Relaxed surfaces of TiGaNi2 (Fm-3m)

Miller indices refer to the conventional cell with roughly a = 5.8 Å. A slab's termination, or an adsorbate's site, needn't be the most stable one. Unless it was free, the lattice is the bulk crystal's, which may come from another functional.

A (110) slab (5 Ga, 10 Ni and 5 Ti atoms), relaxed in RPBE:
20
Lattice="4.2046 0 0 0 5.9462 0 0 0 23.1093" pbc="T T F"
Ti 0 0 7.336
Ga 0 2.973 7.302
Ni 2.102 1.521 7.467
Ni 2.102 4.425 7.467
Ni 0 1.42 9.411
Ti 2.102 2.973 9.449
Ni 0 4.526 9.411
Ga 2.102 0 9.459
Ti 0 0 11.555
Ni 2.102 1.502 11.555
Ga 0 2.973 11.555
Ni 2.102 4.444 11.555
Ga 2.102 0 13.65
Ni 0 1.42 13.699
Ti 2.102 2.973 13.66
Ni 0 4.526 13.699
Ni 2.102 1.521 15.642
Ni 2.102 4.425 15.642
Ti 0 0 15.773
Ga 0 2.973 15.807

A (110) slab with O added as an adsorbate (10 Ga, 20 Ni, 1 O and 10 Ti atoms), relaxed in RPBE with the first 24 atoms held:
41
Lattice="4.2046 5.9462 0 -4.2046 5.9462 0 0 0 23.1093" pbc="T T F"
Ti 0 0 6.086
Ga 0 2.973 6.052
Ti 0 5.946 6.086
Ga 0 8.919 6.052
Ni -2.102 4.425 6.217
Ni 2.102 4.425 6.217
Ni -2.102 7.468 6.217
Ni 2.102 7.468 6.217
Ni 0 1.42 8.161
Ti -2.102 2.973 8.199
Ti 2.102 2.973 8.199
Ni 0 4.526 8.161
Ga -2.102 5.946 8.209
Ga 2.102 5.946 8.209
Ni 0 7.366 8.161
Ni 0 10.472 8.161
Ti 0 0 10.305
Ga 0 2.973 10.305
Ni -2.102 4.444 10.305
Ni 2.102 4.444 10.305
Ti 0 5.946 10.305
Ni -2.102 7.448 10.305
Ni 2.102 7.448 10.305
Ga 0 8.919 10.305
Ga -2.102 5.946 12.337
Ti 2.102 3.047 12.406
Ga 2.102 5.946 12.417
Ti 2.102 8.845 12.406
Ni 0.054 1.388 12.476
Ni -0.054 4.558 12.476
Ni -0.054 7.335 12.476
Ni 0.054 10.504 12.476
Ni -2.102 4.159 14.379
Ni 2.102 4.53 14.43
Ni 2.102 7.362 14.43
Ni -2.102 7.733 14.379
Ga 0 2.973 14.535
Ga 0 8.919 14.535
Ti -3.969 5.946 14.633
Ti -0.236 5.946 14.633
O -2.102 5.946 15.403
